Relaxed structures from a DFT study of the gas-phase ligand exchange TiI4 + AlH3 → TiHI3 + AlH2I

They can include metastable forms and fragments. Learned potentials proposed many of the starting structures.

A free molecule (1 H, 3 I and 1 Ti atoms, singlet), relaxed in ωB97X-D3(BJ):
5
pbc="F F F"
Ti 0.022 -0.023 0.006
H -1.062 1.181 -0.296
I 1.173 -0.217 -2.198
I -1.489 -1.908 0.624
I 1.356 0.968 1.864

An intermediate (1 Al, 3 H, 4 I and 1 Ti atoms, singlet), relaxed in ωB97X-D3(BJ):
9
pbc="F F F"
Ti -0.683 -0.645 -0.15
I 1.99 -1.038 1.064
I -0.159 -2.436 -1.851
I -2.514 0.719 -1.207
I -1.749 -1.63 1.916
Al 1.136 1.165 0.229
H 1.85 2.554 0.229
H 0.494 0.435 -1.129
H -0.365 0.875 0.9

An intermediate (1 Al, 3 H, 4 I and 1 Ti atoms, singlet), relaxed in ωB97X-D3(BJ):
9
pbc="F F F"
Ti 1.12 -0.548 0.021
I 2.096 0.755 1.917
I -1.249 -1.787 0.234
I 2.271 -2.796 0.225
I 1.847 0.293 -2.212
Al -1.662 0.773 -0.022
H -2.189 1.354 1.346
H -2.233 1.069 -1.461
H -0.002 0.887 -0.048
